Relaxed structures: P-3m1 Mg3Sb2(0001) on P63/mmc MoTe2(0001)

4 cells of Mg3Sb2(0001) on 7 of MoTe2(0001), with [2-1-10] along [5-4-10]; the film is strained by +2.9% and +2.9% in the plane and −1.6% along its normal. The learned potential PET-MAD placed the film on the substrate, for up to three pairs of terminations. DFT then relaxed up to 6 Å on each side of the interface, with the rest of the substrate held and the rest of the film rigid, and the same atoms of each slab alone.

The interface (48 Mg, 28 Mo, 32 Sb and 56 Te atoms), relaxed in r2SCAN+rVV10:
164
Lattice="-1.7729 9.2123 0 -7.0916 -6.1415 0 0 0 67.2" pbc="T T F"
Te -7.097 -2.047 6.758
Te -3.551 -2.047 6.758
Te -5.324 1.024 6.758
Te -1.778 1.024 6.758
Te -7.097 4.094 6.758
Te -3.551 4.094 6.758
Te -1.778 7.165 6.758
Mo -7.099 -4.094 8.548
Mo -5.326 -1.023 8.548
Mo -1.78 -1.023 8.548
Mo -7.099 2.048 8.548
Mo -3.553 2.048 8.548
Mo -5.326 5.119 8.548
Mo -1.78 5.119 8.548
Te -7.098 -2.047 10.342
Te -3.552 -2.047 10.342
Te -5.325 1.023 10.342
Te -1.779 1.023 10.342
Te -7.098 4.094 10.342
Te -3.552 4.094 10.342
Te -1.779 7.165 10.342
Te -7.092 -4.094 13.82
Te -5.319 -1.024 13.82
Te -1.773 -1.024 13.82
Te -7.092 2.047 13.82
Te -3.546 2.047 13.82
Te -5.319 5.118 13.82
Te -1.773 5.118 13.82
Mo -7.092 -2.047 15.615
Mo -3.546 -2.047 15.615
Mo -5.319 1.024 15.615
Mo -1.773 1.024 15.615
Mo -7.092 4.094 15.615
Mo -3.546 4.094 15.615
Mo -1.773 7.165 15.615
Te -7.092 -4.094 17.41
Te -5.319 -1.024 17.41
Te -1.773 -1.024 17.41
Te -7.092 2.047 17.41
Te -3.546 2.047 17.41
Te -5.319 5.118 17.41
Te -1.773 5.118 17.41
Te -7.092 -2.047 20.939
Te -3.546 -2.047 20.939
Te -5.319 1.024 20.939
Te -1.773 1.024 20.939
Te -7.092 4.094 20.939
Te -3.546 4.094 20.939
Te -1.773 7.165 20.939
Mo -7.092 -4.094 22.735
Mo -5.319 -1.024 22.735
Mo -1.773 -1.024 22.735
Mo -7.092 2.047 22.735
Mo -3.546 2.047 22.735
Mo -5.319 5.118 22.735
Mo -1.773 5.118 22.735
Te -7.092 -2.047 24.53
Te -3.546 -2.047 24.53
Te -5.319 1.024 24.53
Te -1.773 1.024 24.53
Te -7.092 4.094 24.53
Te -3.546 4.094 24.53
Te -1.773 7.165 24.53
Te -7.079 -4.098 28.017
Te -5.32 -1.024 27.973
Te -1.769 -1.001 28.011
Te -7.11 2.052 28.024
Te -3.543 2.052 27.997
Te -5.316 5.112 28.005
Te -1.779 5.13 28.005
Mo -7.087 -2.038 29.781
Mo -3.548 -2.038 29.776
Mo -5.319 1.009 29.777
Mo -1.779 1.048 29.81
Mo -7.074 4.099 29.824
Mo -3.542 4.09 29.797
Mo -1.799 7.163 29.82
Te -7.07 -4.068 31.604
Te -5.315 -1.027 31.551
Te -1.808 -0.99 31.601
Te -7.092 2.022 31.591
Te -3.572 2.044 31.593
Te -5.292 5.14 31.597
Te -1.767 5.109 31.602
Mg -6.455 -3.273 34.63
Mg -7.176 1.373 34.567
Mg -3.777 4.45 34.565
Mg -2.738 -0.263 34.678
Sb -2.029 2.387 35.335
Sb -5.442 -0.709 35.364
Sb -6.411 3.95 35.403
Sb -2.711 6.92 35.377
Mg -4.582 1.815 37.037
Mg -1.094 4.896 37.037
Mg -3.741 -2.826 37.071
Mg -0.113 0.235 37.085
Sb -6.39 -3.338 38.679
Sb -2.829 -0.275 38.669
Sb -7.262 1.265 38.692
Sb -3.724 4.336 38.688
Mg -5.494 -0.778 39.63
Mg -1.948 2.292 39.63
Mg -6.38 3.828 39.63
Mg -2.834 6.899 39.63
Mg -6.377 -3.337 41.575
Mg -2.832 -0.266 41.575
Mg -7.264 1.269 41.575
Mg -3.718 4.34 41.575
Sb -5.492 -0.777 42.53
Sb -1.946 2.293 42.53
Sb -6.379 3.829 42.53
Sb -2.833 6.9 42.53
Mg -3.721 -2.826 44.146
Mg -0.175 0.245 44.146
Mg -4.607 1.781 44.146
Mg -1.061 4.851 44.146
Sb -6.379 -3.338 45.76
Sb -2.833 -0.267 45.76
Sb -7.266 1.268 45.76
Sb -3.72 4.339 45.76
Mg -5.494 -0.778 46.715
Mg -1.948 2.292 46.715
Mg -6.38 3.828 46.715
Mg -2.834 6.899 46.715
Mg -6.377 -3.337 48.66
Mg -2.832 -0.266 48.66
Mg -7.264 1.269 48.66
Mg -3.718 4.34 48.66
Sb -5.492 -0.777 49.614
Sb -1.946 2.293 49.614
Sb -6.379 3.829 49.614
Sb -2.833 6.9 49.614
Mg -3.721 -2.826 51.23
Mg -0.175 0.245 51.23
Mg -4.607 1.781 51.23
Mg -1.061 4.851 51.23
Sb -6.379 -3.338 52.845
Sb -2.833 -0.267 52.845
Sb -7.266 1.268 52.845
Sb -3.72 4.339 52.845
Mg -5.494 -0.778 53.8
Mg -1.948 2.292 53.8
Mg -6.38 3.828 53.8
Mg -2.834 6.899 53.8
Mg -6.377 -3.337 55.745
Mg -2.832 -0.266 55.745
Mg -7.264 1.269 55.745
Mg -3.718 4.34 55.745
Sb -5.491 -0.779 56.706
Sb -1.945 2.292 56.706
Sb -6.378 3.827 56.706
Sb -2.832 6.898 56.706
Mg -3.714 -2.829 58.248
Mg -0.168 0.242 58.248
Mg -4.6 1.777 58.248
Mg -1.054 4.848 58.248
Sb -6.38 -3.34 59.974
Sb -2.834 -0.27 59.974
Sb -7.267 1.266 59.974
Sb -3.721 4.337 59.974
Mg -5.496 -0.78 60.527
Mg -1.95 2.291 60.527
Mg -6.382 3.826 60.527
Mg -2.837 6.897 60.527

The strained slab of P-3m1 Mg3Sb2(0001) alone (48 Mg and 32 Sb atoms), relaxed in r2SCAN+rVV10:
80
Lattice="-1.7729 9.2123 0 -7.0916 -6.1415 0 0 0 40.32" pbc="T T F"
Mg -6.362 -3.241 7.233
Mg -2.811 -0.173 7.237
Mg -7.244 1.362 7.227
Mg -3.704 4.434 7.245
Sb -5.47 -0.678 7.772
Sb -1.927 2.393 7.772
Sb -6.364 3.928 7.772
Sb -2.809 6.999 7.772
Mg -3.714 -2.777 9.546
Mg -0.157 0.291 9.537
Mg -4.596 1.822 9.544
Mg -1.05 4.901 9.541
Sb -2.829 -0.235 11.15
Sb -3.716 4.371 11.149
Sb -6.375 -3.306 11.15
Sb -7.261 1.3 11.151
Mg -5.488 -0.742 12.107
Mg -1.942 2.329 12.107
Mg -6.374 3.864 12.107
Mg -2.828 6.935 12.107
Mg -6.372 -3.301 14.052
Mg -2.826 -0.23 14.052
Mg -7.258 1.305 14.052
Mg -3.712 4.376 14.052
Sb -5.486 -0.741 15.007
Sb -1.941 2.33 15.007
Sb -6.373 3.865 15.007
Sb -2.827 6.936 15.007
Mg -3.715 -2.789 16.622
Mg -0.169 0.281 16.622
Mg -4.601 1.817 16.622
Mg -1.056 4.888 16.622
Sb -6.373 -3.302 18.237
Sb -2.828 -0.231 18.237
Sb -7.26 1.304 18.237
Sb -3.714 4.375 18.237
Mg -5.488 -0.742 19.192
Mg -1.942 2.329 19.192
Mg -6.374 3.864 19.192
Mg -2.828 6.935 19.192
Mg -6.372 -3.301 21.137
Mg -2.826 -0.23 21.137
Mg -7.258 1.305 21.137
Mg -3.712 4.376 21.137
Sb -5.486 -0.741 22.091
Sb -1.941 2.33 22.091
Sb -6.373 3.865 22.091
Sb -2.827 6.936 22.091
Mg -3.715 -2.789 23.707
Mg -0.169 0.281 23.707
Mg -4.601 1.817 23.707
Mg -1.056 4.888 23.707
Sb -6.373 -3.302 25.322
Sb -2.828 -0.231 25.322
Sb -7.26 1.304 25.322
Sb -3.714 4.375 25.322
Mg -5.488 -0.742 26.276
Mg -1.942 2.329 26.276
Mg -6.374 3.864 26.276
Mg -2.828 6.935 26.276
Mg -6.372 -3.301 28.222
Mg -2.826 -0.23 28.222
Mg -7.258 1.305 28.222
Mg -3.712 4.376 28.222
Sb -5.485 -0.743 29.183
Sb -1.94 2.328 29.183
Sb -6.372 3.863 29.183
Sb -2.826 6.934 29.183
Mg -3.708 -2.793 30.725
Mg -0.162 0.278 30.725
Mg -4.594 1.813 30.725
Mg -1.049 4.884 30.725
Sb -6.375 -3.304 32.451
Sb -2.829 -0.233 32.451
Sb -7.261 1.302 32.451
Sb -3.715 4.373 32.451
Mg -5.49 -0.744 33.004
Mg -1.944 2.327 33.004
Mg -6.377 3.863 33.004
Mg -2.831 6.933 33.004
